Relaxed structures: In0.125Al0.3125Ga0.5625As/AlAs on GaAs(001)

Each layer is strained to the substrate's lattice, and an alloy is one quasirandom cell.

A superlattice of the two layers (Al33As48Ga13In2), relaxed in r2SCAN:
96
Lattice="7.9917 0 0 0 7.9917 0 0 0 34.3289" pbc="T T T"
Ga 0.004 3.997 0.732
Ga 3.994 3.997 0.687
Al 0.006 7.989 0.742
Ga 3.994 7.988 0.736
As 2.024 3.998 2.136
As 5.971 4.009 2.119
As 2 7.987 2.177
As 5.994 7.978 2.159
Ga 5.973 2.017 3.533
Al 2.025 2.016 3.57
Al 2.023 5.974 3.584
Al 5.971 5.975 3.582
As 7.976 2.085 4.914
As 4.019 1.993 5.011
As 7.99 5.896 4.951
As 4 5.996 5.051
Al 4.023 0.017 6.471
In 7.966 0.012 6.461
Ga 4.015 3.975 6.458
Ga 7.965 3.972 6.451
As 1.993 3.907 7.835
As 2.095 0.1 7.928
As 5.991 3.993 7.93
As 5.9 7.986 8.026
Ga 2.014 2.028 9.392
Ga 5.98 2.018 9.4
In 2.009 5.973 9.397
Ga 5.976 5.967 9.41
As 0.002 2.003 10.812
As 3.996 2.025 10.846
As 4.084 5.975 10.937
As 7.897 5.993 10.905
Ga 4.016 0.025 12.284
Al 7.975 0.024 12.272
Ga 4.013 3.976 12.322
Ga 7.973 3.976 12.282
As 1.993 0.005 13.684
As 6.001 0.023 13.723
As 1.987 3.994 13.704
As 6.003 3.979 13.743
Al 1.995 1.994 15.121
Al 1.995 6 15.115
Al 5.996 6.002 15.131
Ga 5.996 1.997 15.167
As 3.992 5.995 16.545
As 0.015 1.995 16.57
As 3.981 1.998 16.564
As 0.004 6 16.551
Al 0.003 4.001 17.977
Al 3.993 4.001 17.976
Al 0.003 7.989 17.985
Al 3.993 7.988 17.977
As 1.998 3.999 19.404
As 5.993 3.998 19.397
As 2 7.99 19.407
As 5.992 7.99 19.4
Al 1.998 1.999 20.825
Al 5.993 1.999 20.821
Al 1.998 5.993 20.83
Al 5.993 5.993 20.824
As 3.997 1.998 22.247
As 7.991 1.998 22.247
As 3.997 5.993 22.25
As 7.99 5.994 22.25
Al -0.001 0 23.672
Al 3.996 0 23.671
Al -0.001 3.995 23.672
Al 3.997 3.995 23.671
As 1.998 0 25.094
As 5.994 0 25.095
As 1.998 3.995 25.094
As 5.993 3.995 25.095
Al 1.999 1.998 26.518
Al 5.993 1.998 26.518
Al 1.999 5.993 26.518
Al 5.993 5.993 26.518
As 0 1.999 27.939
As 3.996 1.998 27.942
As 0 5.991 27.939
As 3.996 5.993 27.943
Al 0 0 29.358
Al 3.997 0 29.365
Al 0 3.995 29.365
Al 3.997 3.995 29.367
As 1.994 0.001 30.782
As 5.998 0 30.785
As 1.998 3.994 30.789
As 5.995 3.994 30.792
Al 1.993 1.994 32.21
Al 6 1.994 32.213
Al 1.993 5.996 32.206
Al 6 5.996 32.21
As 0.002 1.992 33.642
As 3.995 1.985 33.621
As 0.003 5.999 33.636
As 3.994 6.005 33.615
